Relaxed structures from a DFT study of In on Rh's site at the 1/2⟨110⟩ 60° dislocation in Rh (Fm-3m)

They can include metastable forms and reference structures, such as a clean host or a free molecule. Learned potentials proposed many of the starting structures, and made any amorphous part.

The defect in the dipole's cell (InRh629), relaxed in PBEsol with the first 426 atoms held:
630
Lattice="40.6923 0 -0.6684 1.2043 26.2167 0.6924 0 0 8.0214" pbc="T T T"
Rh 39.639 9.877 -0.299
Rh 22.783 5.244 -0.15
Rh 38.204 7.618 -0.202
Rh 35.098 9.699 -0.171
Rh 36.579 11.949 -0.233
Rh 33.828 0.95 -0.06
Rh 30.61 3.037 -0.112
Rh 35.337 3.162 -0.056
Rh 27.461 5.187 -0.125
Rh 32.133 5.243 -0.098
Rh 36.815 5.379 -0.078
Rh 24.398 7.395 -0.107
Rh 29.011 7.377 -0.102
Rh 19.806 7.525 -0.113
Rh 33.62 7.463 -0.122
Rh 25.966 9.565 -0.075
Rh 30.534 9.587 -0.102
Rh 21.406 9.667 -0.066
Rh 32.038 11.811 -0.119
Rh 38.6 1.124 0.007
Rh 40.088 3.338 0.003
Rh 2.021 7.829 0.24
Rh 0.868 5.543 0.703
Rh 36.815 22.917 0.705
Rh 38.303 25.131 0.701
Rh 2.701 1.299 0.774
Rh 40.088 20.876 0.786
Rh 41.566 23.092 0.764
Rh 7.524 1.367 0.937
Rh 4.237 3.482 0.891
Rh 40.325 14.306 0.942
Rh 38.699 18.637 0.91
Rh 12.33 1.321 1.006
Rh 9.119 3.534 1.036
Rh 40.47 7.722 1.049
Rh 38.845 12.043 1.031
Rh 37.264 16.377 1.008
Rh 13.991 3.427 1.091
Rh 5.761 5.64 1.101
Rh 37.373 9.78 1.11
Rh 35.793 14.118 1.095
Rh 25.124 5.201 1.198
Rh 29.797 5.202 1.227
Rh 20.435 5.313 1.179
Rh 34.471 5.305 1.249
Rh 15.682 5.508 1.171
Rh 10.679 5.668 1.161
Rh 22.096 7.448 1.227
Rh 26.704 7.371 1.234
Rh 31.317 7.41 1.23
Rh 35.918 7.533 1.186
Rh 17.535 7.624 1.223
Rh 13.092 7.872 1.235
Rh 32.817 9.634 1.207
Rh 34.31 11.87 1.167
Rh 36.211 1.033 1.312
Rh 32.972 3.09 1.255
Rh 37.709 3.246 1.306
Rh 39.172 5.462 1.281
Rh 8.712 7.89 1.279
Rh 23.683 9.601 1.267
Rh 28.251 9.561 1.252
Rh 19.139 9.757 1.275
Rh 14.644 9.988 1.295
Rh 10.167 10.113 1.344
Rh 16.198 12.118 1.341
Rh 4.257 7.856 1.431
Rh 5.706 10.07 1.444
Rh 7.198 12.293 1.428
Rh 11.697 12.292 1.371
Rh 13.247 14.443 1.402
Rh 8.709 14.504 1.432
Rh 14.805 16.59 1.442
Rh 2.382 25.305 1.436
Rh 2.685 12.212 1.54
Rh 4.172 14.444 1.496
Rh 1.112 16.556 1.548
Rh 5.676 16.668 1.478
Rh 10.244 16.691 1.451
Rh 2.59 18.792 1.498
Rh 7.199 18.879 1.478
Rh 11.812 18.861 1.483
Rh 4.077 21.012 1.474
Rh 13.427 21.012 1.526
Rh 8.749 21.069 1.501
Rh 5.6 23.218 1.488
Rh 7.151 25.407 1.544
Rh 1.209 9.975 1.613
Rh 15.054 23.141 1.586
Rh 10.326 23.24 1.551
Rh 11.919 25.398 1.622
Rh 35.906 25.035 1.999
Rh 0.304 1.219 2.051
Rh 1.797 3.434 2.077
Rh 37.731 20.793 2.1
Rh 39.194 23.009 2.075
Rh 40.692 25.222 2.07
Rh 5.11 1.342 2.204
Rh 40.986 18.722 2.196
Rh 9.931 1.367 2.315
Rh 6.673 3.512 2.323
Rh 3.327 5.594 2.303
Rh 41.111 12.137 2.288
Rh 39.531 16.474 2.272
Rh 36.434 18.532 2.334
Rh 14.732 1.227 2.363
Rh 16.392 3.313 2.441
Rh 11.568 3.517 2.406
Rh 39.639 9.877 2.374
Rh 36.579 11.949 2.441
Rh 38.059 14.212 2.351
Rh 22.783 5.244 2.524
Rh 27.461 5.187 2.549
Rh 18.073 5.403 2.511
Rh 13.223 5.612 2.504
Rh 8.193 5.663 2.482
Rh 38.204 7.618 2.472
Rh 35.098 9.699 2.502
Rh 33.828 0.95 2.613
Rh 30.61 3.037 2.562
Rh 35.337 3.162 2.617
Rh 32.133 5.243 2.576
Rh 36.815 5.379 2.596
Rh 24.398 7.395 2.567
Rh 29.011 7.377 2.572
Rh 19.806 7.525 2.561
Rh 33.62 7.463 2.552
Rh 15.296 7.746 2.563
Rh 10.905 7.923 2.589
Rh 25.966 9.565 2.599
Rh 30.534 9.587 2.572
Rh 21.406 9.667 2.608
Rh 16.886 9.868 2.619
Rh 32.038 11.811 2.554
Rh 38.6 1.124 2.681
Rh 40.088 3.338 2.677
Rh 6.492 7.859 2.666
Rh 7.936 10.096 2.723
Rh 12.404 10.082 2.652
Rh 18.446 12.002 2.666
Rh 13.949 12.223 2.691
Rh 9.446 12.31 2.731
Rh 15.511 14.36 2.73
Rh 4.946 12.263 2.812
Rh 6.442 14.485 2.795
Rh 10.978 14.492 2.751
Rh 3.393 16.621 2.843
Rh 7.96 16.694 2.798
Rh 12.528 16.655 2.783
Rh 4.893 18.845 2.82
Rh 14.114 18.809 2.823
Rh 9.506 18.885 2.816
Rh 1.739 20.95 2.801
Rh 6.413 21.054 2.822
Rh 3.238 23.165 2.794
Rh 4.764 25.371 2.82
Rh 2.021 7.829 2.913
Rh 3.464 10.04 2.855
Rh 1.901 14.385 2.884
Rh 11.086 21.055 2.852
Rh 7.963 23.243 2.859
Rh 12.687 23.206 2.908
Rh 9.538 25.418 2.928
Rh 14.3 25.339 2.979
Rh 2.701 1.299 3.447
Rh 0.868 5.543 3.376
Rh 36.815 22.917 3.379
Rh 41.566 23.092 3.438
Rh 38.303 25.131 3.375
Rh 40.088 20.876 3.459
Rh 7.524 1.367 3.611
Rh 4.237 3.482 3.565
Rh 40.325 14.306 3.616
Rh 38.699 18.637 3.584
Rh 12.33 1.321 3.679
Rh 9.119 3.534 3.71
Rh 40.47 7.722 3.722
Rh 38.845 12.043 3.705
Rh 37.264 16.377 3.682
Rh 13.991 3.427 3.765
Rh 15.682 5.508 3.845
Rh 5.761 5.64 3.775
Rh 10.679 5.668 3.835
Rh 37.373 9.78 3.784
Rh 34.31 11.87 3.84
Rh 35.793 14.118 3.769
Rh 32.972 3.09 3.929
Rh 25.124 5.201 3.871
Rh 29.797 5.202 3.901
Rh 20.435 5.313 3.852
Rh 34.471 5.305 3.923
Rh 22.096 7.448 3.901
Rh 26.704 7.371 3.908
Rh 31.317 7.41 3.904
Rh 35.918 7.533 3.86
Rh 17.535 7.624 3.897
Rh 13.092 7.872 3.909
Rh 23.683 9.601 3.941
Rh 28.251 9.561 3.926
Rh 32.817 9.634 3.881
Rh 19.139 9.757 3.949
Rh 36.211 1.033 3.985
Rh 37.709 3.246 3.98
Rh 39.172 5.462 3.955
Rh 8.712 7.89 3.953
Rh 14.644 9.988 3.969
Rh 10.167 10.113 4.018
Rh 16.198 12.118 4.015
Rh 11.697 12.292 4.044
Rh 4.257 7.856 4.105
Rh 5.706 10.07 4.117
Rh 7.198 12.293 4.102
Rh 13.247 14.443 4.076
Rh 8.709 14.504 4.106
Rh 14.805 16.59 4.116
Rh 10.244 16.691 4.125
Rh 4.077 21.012 4.148
Rh 2.382 25.305 4.11
Rh 2.685 12.212 4.213
Rh 4.172 14.444 4.17
Rh 1.112 16.556 4.222
Rh 5.676 16.668 4.152
Rh 2.59 18.792 4.172
Rh 7.199 18.879 4.152
Rh 11.812 18.861 4.156
Rh 13.427 21.012 4.2
Rh 8.749 21.069 4.175
Rh 5.6 23.218 4.161
Rh 10.326 23.24 4.225
Rh 7.151 25.407 4.217
Rh 1.209 9.975 4.286
Rh 15.054 23.141 4.26
Rh 11.919 25.398 4.295
Rh 0.304 1.219 4.725
Rh 39.194 23.009 4.749
Rh 35.906 25.035 4.672
Rh 40.692 25.222 4.744
Rh 1.797 3.434 4.751
Rh 37.731 20.793 4.774
Rh 5.11 1.342 4.877
Rh 39.531 16.474 4.946
Rh 40.986 18.722 4.87
Rh 14.732 1.227 5.036
Rh 9.931 1.367 4.989
Rh 6.672 3.512 4.996
Rh 3.327 5.594 4.977
Rh 39.639 9.877 5.048
Rh 41.111 12.137 4.962
Rh 38.059 14.212 5.025
Rh 36.434 18.532 5.008
Rh 16.392 3.313 5.115
Rh 11.568 3.517 5.079
Rh 38.204 7.618 5.146
Rh 36.579 11.949 5.114
Rh 30.61 3.037 5.236
Rh 22.783 5.244 5.198
Rh 27.461 5.187 5.223
Rh 32.133 5.243 5.25
Rh 18.073 5.403 5.184
Rh 13.223 5.612 5.177
Rh 8.193 5.663 5.156
Rh 24.398 7.395 5.241
Rh 29.011 7.377 5.246
Rh 19.806 7.525 5.234
Rh 33.62 7.463 5.226
Rh 15.296 7.746 5.237
Rh 30.534 9.587 5.246
Rh 35.098 9.699 5.176
Rh 32.038 11.811 5.228
Rh 33.828 0.95 5.287
Rh 35.337 3.162 5.291
Rh 40.088 3.338 5.35
Rh 36.815 5.379 5.27
Rh 6.492 7.859 5.34
Rh 10.905 7.923 5.263
Rh 25.966 9.565 5.272
Rh 21.406 9.667 5.282
Rh 16.886 9.868 5.293
Rh 12.404 10.082 5.325
Rh 18.446 12.002 5.34
Rh 38.6 1.124 5.354
Rh 7.936 10.096 5.397
Rh 13.949 12.223 5.365
Rh 9.446 12.31 5.404
Rh 15.511 14.36 5.403
Rh 10.978 14.492 5.425
Rh 3.464 10.04 5.529
Rh 4.946 12.263 5.486
Rh 6.442 14.485 5.469
Rh 3.393 16.621 5.517
Rh 7.96 16.694 5.472
Rh 12.528 16.655 5.456
Rh 4.893 18.845 5.494
Rh 14.114 18.809 5.497
Rh 9.506 18.885 5.49
Rh 1.739 20.95 5.475
Rh 6.413 21.054 5.496
Rh 11.086 21.055 5.526
Rh 3.238 23.165 5.468
Rh 7.963 23.243 5.533
Rh 4.764 25.371 5.494
Rh 2.021 7.829 5.587
Rh 1.901 14.385 5.557
Rh 12.687 23.206 5.582
Rh 9.538 25.418 5.602
Rh 14.3 25.339 5.653
Rh 0.868 5.543 6.05
Rh 38.303 25.131 6.049
Rh 2.701 1.299 6.121
Rh 40.088 20.876 6.133
Rh 36.815 22.917 6.052
Rh 41.566 23.092 6.112
Rh 4.237 3.482 6.239
Rh 7.524 1.367 6.284
Rh 40.325 14.306 6.29
Rh 38.699 18.637 6.258
Rh 12.33 1.321 6.353
Rh 13.991 3.427 6.438
Rh 9.119 3.534 6.383
Rh 5.761 5.64 6.449
Rh 40.47 7.722 6.396
Rh 38.845 12.043 6.378
Rh 35.793 14.118 6.442
Rh 37.264 16.377 6.356
Rh 25.124 5.201 6.545
Rh 20.435 5.313 6.526
Rh 15.682 5.508 6.518
Rh 10.679 5.668 6.509
Rh 35.918 7.533 6.533
Rh 37.373 9.78 6.457
Rh 34.31 11.87 6.514
Rh 32.972 3.09 6.603
Rh 29.797 5.202 6.575
Rh 34.471 5.305 6.596
Rh 39.172 5.462 6.629
Rh 22.096 7.448 6.574
Rh 26.704 7.371 6.581
Rh 31.317 7.41 6.577
Rh 17.535 7.624 6.571
Rh 8.712 7.89 6.627
Rh 13.092 7.872 6.583
Rh 23.683 9.601 6.614
Rh 28.251 9.561 6.599
Rh 32.817 9.634 6.554
Rh 19.139 9.757 6.622
Rh 14.644 9.988 6.643
Rh 36.211 1.033 6.659
Rh 37.709 3.246 6.654
Rh 10.167 10.113 6.691
Rh 16.198 12.118 6.689
Rh 11.697 12.292 6.718
Rh 4.257 7.856 6.778
Rh 5.706 10.071 6.791
Rh 7.198 12.293 6.775
Rh 4.172 14.444 6.843
Rh 13.247 14.443 6.75
Rh 8.709 14.504 6.78
Rh 14.805 16.59 6.79
Rh 5.676 16.668 6.826
Rh 10.244 16.691 6.799
Rh 2.59 18.792 6.846
Rh 7.199 18.879 6.826
Rh 11.812 18.861 6.83
Rh 4.077 21.012 6.821
Rh 8.749 21.069 6.848
Rh 5.6 23.218 6.835
Rh 2.382 25.305 6.784
Rh 2.685 12.212 6.887
Rh 1.112 16.556 6.895
Rh 13.427 21.012 6.874
Rh 15.054 23.141 6.934
Rh 10.326 23.24 6.898
Rh 7.151 25.407 6.891
Rh 1.209 9.975 6.96
Rh 11.919 25.398 6.969
Rh 35.906 25.035 7.346
Rh 0.304 1.219 7.398
Rh 1.797 3.434 7.424
Rh 37.731 20.793 7.447
Rh 39.194 23.009 7.422
Rh 40.692 25.222 7.417
Rh 40.986 18.722 7.544
Rh 5.11 1.342 7.551
Rh 41.111 12.137 7.635
Rh 39.531 16.474 7.62
Rh 14.732 1.227 7.71
Rh 9.931 1.367 7.662
Rh 6.672 3.512 7.67
Rh 3.327 5.594 7.651
Rh 38.059 14.212 7.698
Rh 36.434 18.532 7.681
Rh 16.392 3.313 7.788
Rh 11.568 3.517 7.753
Rh 8.193 5.663 7.829
Rh 18.073 5.403 7.858
Rh 13.223 5.612 7.851
Rh 15.296 7.746 7.911
Rh 10.905 7.924 7.936
Rh 6.492 7.859 8.014
Rh 16.886 9.868 7.967
Rh 12.404 10.082 7.999
Rh 18.446 12.002 8.014
Rh 13.949 12.223 8.038
Rh 7.936 10.096 8.07
Rh 9.446 12.31 8.078
Rh 15.511 14.36 8.078
Rh 6.442 14.485 8.143
Rh 10.978 14.492 8.1
Rh 7.96 16.694 8.146
Rh 12.528 16.655 8.131
Rh 1.739 20.95 8.149
Rh 3.238 23.165 8.142
Rh 3.464 10.04 8.202
Rh 4.946 12.263 8.16
Rh 1.901 14.385 8.232
Rh 3.393 16.621 8.191
Rh 4.893 18.845 8.168
Rh 14.114 18.809 8.171
Rh 9.506 18.885 8.164
Rh 6.413 21.054 8.171
Rh 11.086 21.055 8.2
Rh 7.963 23.243 8.207
Rh 4.764 25.371 8.168
Rh 12.687 23.206 8.256
Rh 14.3 25.339 8.327
Rh 9.538 25.418 8.276
Rh 19.52 1.013 -0.282
Rh 29.058 0.849 -0.166
Rh 24.288 0.857 -0.242
Rh 25.885 3.015 -0.173
Rh 21.157 3.117 -0.21
Rh 33.528 14.04 -0.164
Rh 27.503 11.745 -0.057
Rh 29.017 13.956 -0.053
Rh 22.963 11.811 -0.027
Rh 24.514 13.956 0.004
Rh 26.05 16.128 0.031
Rh 23.143 18.389 0.137
Rh 27.52 18.361 0.092
In 25.484 20.588 0.205
Rh 30.465 20.612 0.282
Rh 22.215 22.837 0.284
Rh 27.154 22.758 0.356
Rh 23.873 24.941 0.372
Rh 28.715 24.907 0.449
Rh 31.98 22.774 0.493
Rh 33.512 24.958 0.604
Rh 35.346 20.712 0.674
Rh 17.127 1.121 1.041
Rh 26.67 0.838 1.127
Rh 21.906 0.924 1.072
Rh 23.524 3.05 1.143
Rh 18.78 3.209 1.115
Rh 34.192 18.426 1.134
Rh 31.448 0.888 1.231
Rh 28.248 3.013 1.192
Rh 31.268 13.99 1.237
Rh 32.75 16.212 1.192
Rh 25.233 11.758 1.297
Rh 29.77 11.768 1.254
Rh 20.699 11.896 1.319
Rh 26.769 13.93 1.316
Rh 28.278 16.15 1.326
Rh 22.26 14.029 1.358
Rh 17.765 14.255 1.383
Rh 23.806 16.155 1.396
Rh 19.329 16.392 1.43
Rh 29.729 18.388 1.379
Rh 25.321 18.268 1.472
Rh 20.927 18.522 1.485
Rh 16.406 18.731 1.489
Rh 18.118 20.855 1.54
Rh 22.859 20.635 1.559
Rh 28.079 20.59 1.59
Rh 19.806 22.951 1.608
Rh 29.553 22.75 1.741
Rh 24.601 22.771 1.675
Rh 26.278 24.886 1.74
Rh 21.471 25.036 1.689
Rh 16.683 25.25 1.659
Rh 32.898 20.662 1.758
Rh 31.109 24.918 1.854
Rh 34.417 22.823 1.974
Rh 24.291 0.86 2.431
Rh 19.518 1.016 2.391
Rh 35.004 16.279 2.436
Rh 29.059 0.849 2.51
Rh 25.885 3.016 2.5
Rh 21.156 3.118 2.465
Rh 33.528 14.041 2.509
Rh 27.504 11.745 2.617
Rh 22.962 11.81 2.647
Rh 29.017 13.956 2.622
Rh 30.51 16.18 2.604
Rh 31.961 18.393 2.611
Rh 24.514 13.951 2.678
Rh 20.014 14.141 2.708
Rh 26.054 16.103 2.707
Rh 21.57 16.272 2.753
Rh 17.073 16.499 2.774
Rh 23.134 18.384 2.812
Rh 27.508 18.362 2.767
Rh 18.679 18.633 2.825
Rh 25.521 20.574 2.905
Rh 20.479 20.755 2.889
Rh 15.766 20.942 2.872
Rh 17.421 23.054 2.935
Rh 30.478 20.617 2.959
Rh 27.084 22.711 3.017
Rh 22.199 22.835 2.964
Rh 19.073 25.146 3.009
Rh 23.867 24.947 3.055
Rh 28.686 24.886 3.121
Rh 31.984 22.78 3.166
Rh 35.345 20.712 3.348
Rh 33.512 24.959 3.278
Rh 21.91 0.917 3.745
Rh 17.127 1.121 3.715
Rh 26.672 0.835 3.799
Rh 23.522 3.052 3.817
Rh 18.779 3.208 3.789
Rh 34.193 18.426 3.807
Rh 31.447 0.886 3.904
Rh 28.246 3.012 3.866
Rh 29.771 11.768 3.928
Rh 31.268 13.989 3.91
Rh 32.75 16.211 3.866
Rh 25.234 11.758 3.971
Rh 20.699 11.896 3.993
Rh 26.768 13.937 3.993
Rh 22.26 14.033 4.032
Rh 28.282 16.156 3.999
Rh 17.766 14.256 4.057
Rh 23.81 16.163 4.069
Rh 19.328 16.391 4.103
Rh 25.321 18.303 4.123
Rh 29.729 18.392 4.051
Rh 20.924 18.518 4.158
Rh 16.406 18.731 4.162
Rh 22.961 20.647 4.219
Rh 28.031 20.589 4.244
Rh 18.124 20.856 4.213
Rh 24.636 22.729 4.325
Rh 19.803 22.955 4.282
Rh 16.684 25.25 4.332
Rh 32.887 20.662 4.429
Rh 29.544 22.741 4.412
Rh 26.278 24.884 4.415
Rh 21.463 25.041 4.361
Rh 31.102 24.914 4.526
Rh 34.419 22.822 4.647
Rh 24.292 0.86 5.106
Rh 19.518 1.016 5.067
Rh 21.155 3.118 5.137
Rh 35.004 16.279 5.11
Rh 29.057 0.848 5.182
Rh 25.885 3.016 5.174
Rh 33.528 14.041 5.183
Rh 27.504 11.746 5.29
Rh 22.963 11.811 5.32
Rh 29.017 13.957 5.295
Rh 30.51 16.179 5.277
Rh 31.962 18.39 5.284
Rh 24.513 13.953 5.352
Rh 20.013 14.141 5.382
Rh 26.054 16.111 5.372
Rh 21.57 16.271 5.427
Rh 17.074 16.499 5.448
Rh 27.507 18.364 5.441
Rh 23.132 18.385 5.484
Rh 18.679 18.633 5.499
Rh 25.526 20.558 5.534
Rh 20.479 20.755 5.544
Rh 15.767 20.942 5.544
Rh 30.482 20.613 5.629
Rh 22.205 22.838 5.627
Rh 17.421 23.054 5.609
Rh 27.077 22.706 5.705
Rh 23.863 24.954 5.712
Rh 19.073 25.146 5.683
Rh 31.987 22.779 5.842
Rh 28.684 24.884 5.794
Rh 35.347 20.712 6.022
Rh 33.514 24.959 5.951
Rh 21.905 0.925 6.42
Rh 17.127 1.12 6.389
Rh 26.669 0.837 6.472
Rh 28.247 3.013 6.539
Rh 23.523 3.05 6.49
Rh 18.779 3.209 6.463
Rh 32.75 16.212 6.54
Rh 34.192 18.426 6.482
Rh 31.449 0.887 6.578
Rh 25.233 11.758 6.645
Rh 29.77 11.768 6.602
Rh 31.268 13.989 6.584
Rh 20.698 11.896 6.667
Rh 26.768 13.931 6.666
Rh 22.26 14.029 6.706
Rh 17.765 14.255 6.731
Rh 23.806 16.156 6.742
Rh 28.278 16.153 6.672
Rh 29.731 18.387 6.72
Rh 19.328 16.392 6.777
Rh 25.319 18.263 6.774
Rh 20.927 18.523 6.833
Rh 16.406 18.731 6.836
Rh 22.848 20.632 6.879
Rh 28.077 20.583 6.901
Rh 18.118 20.855 6.887
Rh 24.599 22.777 6.976
Rh 19.806 22.952 6.956
Rh 21.47 25.037 7.034
Rh 16.683 25.25 7.006
Rh 32.898 20.661 7.105
Rh 29.555 22.746 7.083
Rh 26.274 24.884 7.09
Rh 31.111 24.917 7.198
Rh 34.416 22.823 7.322
Rh 35.004 16.279 7.784
Rh 30.509 16.178 7.952
Rh 31.959 18.395 7.96
Rh 20.014 14.143 8.056
Rh 21.569 16.271 8.101
Rh 17.074 16.5 8.122
Rh 18.681 18.635 8.173
Rh 20.486 20.757 8.228
Rh 15.77 20.943 8.219
Rh 17.424 23.054 8.283
Rh 19.073 25.146 8.357
